Relaxed structures: Pm-3m Sr3SnO(100) on P6/mmm ZrB2(11-20)

3 cells of Sr3SnO(100) on 4 of ZrB2(11-20), with [011] along [0001]; the film is strained by +0.7% and −2.2% in the plane and +0.7% along its normal. The learned potential PET-MAD placed the film on the substrate, for up to three pairs of terminations. DFT then relaxed up to 6 Å on each side of the interface, with the rest of the substrate held and the rest of the film rigid, and the same atoms of each slab alone.

The interface (64 B, 9 O, 9 Sn, 27 Sr and 32 Zr atoms), relaxed in r2SCAN+rVV10:
141
Lattice="-7.0942 0 0 -3.5471 -10.9624 0 0 0 40.32" pbc="T T F"
Zr -7.094 -8.222 6.905
Zr -3.547 -8.222 6.905
Zr -7.094 -2.741 6.905
Zr -3.547 -2.741 6.905
B -8.869 -10.108 7.039
B -5.322 -10.108 7.039
B -8.867 -6.337 7.039
B -5.32 -6.337 7.039
B -5.321 -4.627 7.039
B -1.774 -4.627 7.039
B -5.32 -0.856 7.039
B -1.773 -0.856 7.039
B -8.868 -9.128 8.502
B -5.32 -9.128 8.502
B -8.866 -7.318 8.503
B -5.319 -7.318 8.503
Zr -7.093 -5.481 8.517
Zr -3.546 -5.481 8.517
B -5.32 -3.647 8.502
B -1.773 -3.647 8.502
B -5.319 -1.836 8.503
B -1.772 -1.836 8.503
Zr -7.093 0 8.517
Zr -3.546 0 8.517
B -8.868 -10.047 10.112
B -5.321 -10.047 10.112
Zr -7.094 -8.221 10.093
Zr -3.547 -8.221 10.093
B -8.867 -6.395 10.111
B -5.32 -6.395 10.111
B -5.321 -4.566 10.112
B -1.774 -4.566 10.112
Zr -7.094 -2.74 10.093
Zr -3.547 -2.74 10.093
B -5.32 -0.914 10.111
B -1.773 -0.914 10.111
B -8.868 -9.135 11.683
B -5.321 -9.135 11.683
B -8.868 -7.308 11.683
B -5.321 -7.308 11.683
Zr -7.094 -5.481 11.683
Zr -3.547 -5.481 11.683
B -5.321 -3.654 11.683
B -1.774 -3.654 11.683
B -5.321 -1.827 11.683
B -1.774 -1.827 11.683
Zr -3.547 0 11.683
Zr 0 0 11.683
B -8.868 -10.051 13.268
B -5.321 -10.052 13.281
Zr -7.093 -8.225 13.259
Zr -3.548 -8.225 13.26
B -8.868 -6.398 13.261
B -5.321 -6.396 13.261
B -5.321 -4.566 13.261
B -1.774 -4.564 13.261
Zr -7.093 -2.738 13.259
Zr -3.549 -2.738 13.259
B -5.32 -0.91 13.28
B -1.773 -0.911 13.268
B -8.867 -9.148 14.837
B -8.869 -7.313 14.837
B -5.321 -7.307 14.844
Zr -7.097 -5.482 14.833
Zr -3.545 -5.481 14.833
B -5.321 -3.655 14.844
B -1.773 -3.65 14.836
B -1.775 -1.814 14.837
B -5.32 -9.132 14.874
B -5.322 -1.83 14.874
Zr -3.547 0 14.859
Zr 0 0 14.858
B -8.869 -10.079 16.434
B -8.869 -6.39 16.433
B -5.322 -6.38 16.412
B -5.32 -4.583 16.412
B -1.774 -4.572 16.432
B -1.774 -0.884 16.433
B -5.32 -10.046 16.515
Zr -7.093 -8.219 16.466
Zr -3.55 -8.218 16.467
Zr -7.093 -2.745 16.466
Zr -3.548 -2.744 16.465
B -5.323 -0.917 16.514
B -8.868 -9.128 17.855
B -8.867 -7.395 17.868
B -1.775 -3.568 17.866
B -1.774 -1.834 17.855
B -5.322 -9.026 18.01
B -5.321 -7.258 17.955
Zr -7.123 -5.479 17.994
Zr -3.519 -5.48 17.994
B -5.322 -3.704 17.954
B -5.321 -1.936 18.006
Zr -3.547 -0.001 18.127
Zr -0.002 -0.002 18.127
Sn -5.322 -9.45 20.367
Sr -8.871 -8.735 20.408
Sr -1.782 -2.244 20.404
Sn -5.328 -1.523 20.361
Sr -5.323 -5.507 20.642
Sn -8.87 -5.492 20.688
Sr -7.098 -0.013 22.927
Sr -3.551 -0.012 22.926
O -8.871 -9.125 23.126
O -5.324 -5.495 23.149
O -1.778 -1.863 23.125
Sr -7.103 -7.345 23.174
Sr -3.546 -7.347 23.173
Sr -7.103 -3.642 23.167
Sr -3.547 -3.643 23.17
Sr -8.872 -9.148 25.648
Sn -5.325 -9.148 25.648
Sr -5.325 -5.494 25.648
Sn -1.778 -5.494 25.648
Sn -5.325 -1.84 25.648
Sr -1.778 -1.84 25.648
O -8.872 -9.148 28.231
Sr -7.098 -7.321 28.231
Sr -3.551 -7.321 28.231
O -5.325 -5.494 28.231
Sr -7.098 -3.667 28.231
Sr -3.551 -3.667 28.231
O -1.778 -1.84 28.231
Sr -3.551 -0.013 28.231
Sr -0.004 -0.013 28.231
Sr -8.872 -9.15 30.82
Sr -5.325 -5.496 30.82
Sr -1.778 -1.842 30.82
Sn -5.322 -9.148 30.914
Sn -8.869 -5.494 30.914
Sn -5.322 -1.84 30.914
O -8.875 -9.155 33.258
O -5.328 -5.501 33.258
O -1.781 -1.847 33.258
Sr -7.099 -7.33 33.433
Sr -3.558 -7.329 33.437
Sr -7.105 -3.675 33.437
Sr -3.552 -3.676 33.433
Sr -7.099 -0.022 33.433
Sr -3.558 -0.021 33.437

The strained slab of Pm-3m Sr3SnO(100) alone (9 O, 9 Sn and 27 Sr atoms), relaxed in r2SCAN+rVV10:
45
Lattice="-7.0942 0 0 -3.5471 -10.9624 0 0 0 26.88" pbc="T T F"
Sr -8.877 -9.15 6.905
Sr -5.33 -5.496 6.905
Sr -1.783 -1.842 6.905
Sn -5.33 -9.15 7.327
Sn -1.783 -5.496 7.327
Sn -5.33 -1.842 7.327
Sr -7.103 -7.323 9.648
Sr -3.556 -7.323 9.648
Sr -7.103 -3.669 9.648
Sr -3.556 -3.669 9.648
Sr -3.556 -0.015 9.648
Sr -0.009 -0.015 9.648
O -8.877 -9.15 9.683
O -5.33 -5.496 9.683
O -1.783 -1.842 9.683
Sr -8.877 -9.15 12.246
Sn -5.33 -9.15 12.246
Sr -5.33 -5.496 12.246
Sn -1.783 -5.496 12.246
Sn -5.33 -1.842 12.246
Sr -1.783 -1.842 12.246
O -8.877 -9.15 14.828
Sr -7.103 -7.323 14.828
Sr -3.556 -7.323 14.828
O -5.33 -5.496 14.828
Sr -7.103 -3.669 14.828
Sr -3.556 -3.669 14.828
O -1.783 -1.842 14.828
Sr -3.556 -0.015 14.828
Sr -0.009 -0.015 14.828
Sr -8.877 -9.153 17.418
Sr -5.33 -5.499 17.418
Sr -1.783 -1.845 17.418
Sn -5.327 -9.151 17.511
Sn -1.78 -5.497 17.511
Sn -5.327 -1.843 17.511
O -8.88 -9.157 19.856
O -5.333 -5.503 19.856
O -1.786 -1.849 19.856
Sr -7.104 -7.332 20.03
Sr -3.563 -7.332 20.035
Sr -7.111 -3.678 20.035
Sr -3.557 -3.678 20.03
Sr -3.563 -0.024 20.035
Sr -0.01 -0.024 20.03

The interface (64 B, 9 O, 9 Sn, 27 Sr and 32 Zr atoms), relaxed in r2SCAN+rVV10:
141
Lattice="-7.0942 0 0 -3.5471 -10.9624 0 0 0 40.32" pbc="T T F"
Zr -7.094 -8.222 6.683
Zr -3.547 -8.222 6.683
Zr -7.094 -2.741 6.683
Zr -3.547 -2.741 6.683
B -8.869 -10.108 6.817
B -5.322 -10.108 6.817
B -8.867 -6.337 6.816
B -5.32 -6.337 6.816
B -5.321 -4.627 6.817
B -1.774 -4.627 6.817
B -5.32 -0.856 6.816
B -1.773 -0.856 6.816
B -8.868 -9.128 8.28
B -5.32 -9.128 8.28
B -8.866 -7.318 8.281
B -5.319 -7.318 8.281
Zr -7.093 -5.481 8.294
Zr -3.546 -5.481 8.294
B -5.32 -3.647 8.28
B -1.773 -3.647 8.28
B -5.319 -1.836 8.281
B -1.772 -1.836 8.281
Zr -7.093 0 8.294
Zr -3.546 0 8.294
B -8.868 -10.047 9.889
B -5.321 -10.047 9.889
Zr -7.094 -8.221 9.87
Zr -3.547 -8.221 9.87
B -8.867 -6.395 9.889
B -5.32 -6.395 9.889
B -5.321 -4.566 9.889
B -1.774 -4.566 9.889
Zr -7.094 -2.74 9.87
Zr -3.547 -2.74 9.87
B -5.32 -0.914 9.889
B -1.773 -0.914 9.889
B -8.868 -9.135 11.461
B -5.321 -9.135 11.461
B -8.868 -7.308 11.461
B -5.321 -7.308 11.461
Zr -7.094 -5.481 11.461
Zr -3.547 -5.481 11.461
B -5.321 -3.654 11.461
B -1.774 -3.654 11.461
B -5.321 -1.827 11.461
B -1.774 -1.827 11.461
Zr -3.547 0 11.461
Zr 0 0 11.461
Zr -7.094 -8.222 13.048
Zr -3.547 -8.222 13.044
B -5.322 -4.571 13.042
B -1.77 -4.571 13.042
Zr -7.095 -2.741 13.025
Zr -3.547 -2.74 13.025
B -5.319 -0.911 13.042
B -1.777 -0.91 13.042
B -8.864 -10.045 13.05
B -5.324 -10.045 13.05
B -8.865 -6.399 13.05
B -5.325 -6.398 13.05
Zr -7.093 -10.96 14.618
Zr -3.547 -10.956 14.62
B -8.855 -9.135 14.65
B -5.332 -9.134 14.649
B -8.858 -7.31 14.649
Zr -7.096 -5.483 14.618
Zr -3.548 -5.488 14.62
B -5.326 -3.659 14.609
B -1.77 -3.659 14.61
B -5.316 -1.822 14.609
B -1.778 -1.822 14.61
B -5.335 -7.308 14.65
B -8.851 -10.058 16.249
B -5.336 -10.058 16.25
B -8.854 -6.386 16.25
B -5.339 -6.385 16.249
B -5.323 -4.574 16.204
B -1.771 -4.574 16.204
Zr -7.095 -2.741 16.206
Zr -3.547 -2.74 16.206
B -5.32 -0.907 16.204
B -1.777 -0.907 16.203
Zr -7.095 -8.222 16.313
Zr -3.548 -8.222 16.291
B -5.299 -3.617 17.665
B -1.804 -3.617 17.665
B -5.344 -1.864 17.664
B -1.745 -1.864 17.665
B -8.871 -9.134 17.779
B -5.326 -9.136 17.779
B -8.863 -7.307 17.78
B -5.319 -7.309 17.78
Zr -3.549 -5.449 17.754
Zr -7.095 -0.032 17.754
Zr -7.097 -5.343 17.995
Zr -3.548 -0.138 17.997
Sr -5.335 -2.739 20.232
Sr -1.787 -2.736 20.235
O -7.099 -4.813 20.332
O -3.55 -0.657 20.326
Sr -8.921 -9.923 20.643
Sr -5.276 -9.921 20.641
Sr -8.922 -6.509 20.643
Sr -5.277 -6.508 20.647
O -3.552 -8.216 20.957
Sr -7.101 -4.513 23.004
Sn -3.554 -4.511 23.037
Sn -7.101 -0.959 23.036
Sr -3.554 -0.956 23.002
Sn -7.101 -8.216 23.151
Sr -3.553 -8.217 23.249
Sr -8.875 -10.043 25.68
Sr -5.328 -10.043 25.68
O -3.554 -8.216 25.68
Sr -8.875 -6.389 25.68
Sr -5.328 -6.389 25.68
O -7.101 -4.562 25.68
Sr -5.328 -2.735 25.68
Sr -1.78 -2.735 25.68
O -3.554 -0.908 25.68
Sn -7.101 -8.216 28.262
Sr -3.554 -8.216 28.262
Sr -7.101 -4.562 28.262
Sn -3.554 -4.562 28.262
Sn -7.101 -0.908 28.262
Sr -3.554 -0.908 28.262
Sr -8.874 -10.04 30.88
Sr -5.329 -10.044 30.881
O -3.553 -8.216 30.895
Sr -8.876 -6.389 30.881
Sr -5.327 -6.386 30.88
O -7.1 -4.562 30.895
Sr -5.329 -2.735 30.881
Sr -1.78 -2.732 30.88
O -3.553 -0.908 30.895
Sn -7.102 -8.217 33.292
Sn -3.555 -4.562 33.292
Sn -7.102 -0.908 33.292
Sr -3.555 -8.217 33.658
Sr -7.102 -4.563 33.658
Sr -3.555 -0.909 33.658

The strained slab of Pm-3m Sr3SnO(100) alone (9 O, 9 Sn and 27 Sr atoms), relaxed in r2SCAN+rVV10:
45
Lattice="-7.0942 0 0 -3.5471 -10.9624 0 0 0 26.88" pbc="T T F"
Sr -8.882 -10.046 6.858
Sr -5.334 -10.046 6.857
Sr -8.881 -6.391 6.857
Sr -5.335 -6.392 6.858
Sr -5.334 -2.737 6.857
Sr -1.788 -2.737 6.858
O -3.561 -8.219 7.032
O -7.108 -4.565 7.032
O -3.561 -0.911 7.032
Sn -7.107 -8.218 9.413
Sn -3.56 -4.564 9.413
Sn -7.107 -0.909 9.413
Sr -3.56 -8.217 9.472
Sr -7.107 -4.563 9.472
Sr -3.56 -0.909 9.472
Sr -8.88 -10.043 12.054
Sr -5.333 -10.043 12.054
O -3.559 -8.216 12.054
Sr -8.88 -6.389 12.054
Sr -5.333 -6.389 12.054
O -7.106 -4.562 12.054
Sr -5.333 -2.735 12.054
Sr -1.786 -2.735 12.054
O -3.559 -0.908 12.054
Sn -7.106 -8.216 14.636
Sr -3.559 -8.216 14.636
Sr -7.106 -4.562 14.636
Sn -3.559 -4.562 14.636
Sn -7.106 -0.908 14.636
Sr -3.559 -0.908 14.636
Sr -8.879 -10.04 17.254
Sr -5.334 -10.043 17.256
O -3.558 -8.216 17.27
Sr -8.881 -6.389 17.256
Sr -5.332 -6.386 17.254
O -7.105 -4.561 17.27
Sr -5.334 -2.735 17.256
Sr -1.785 -2.732 17.254
O -3.558 -0.907 17.27
Sn -7.107 -8.216 19.667
Sn -3.56 -4.562 19.667
Sn -7.107 -0.908 19.667
Sr -3.56 -8.216 20.033
Sr -7.107 -4.562 20.033
Sr -3.56 -0.908 20.033
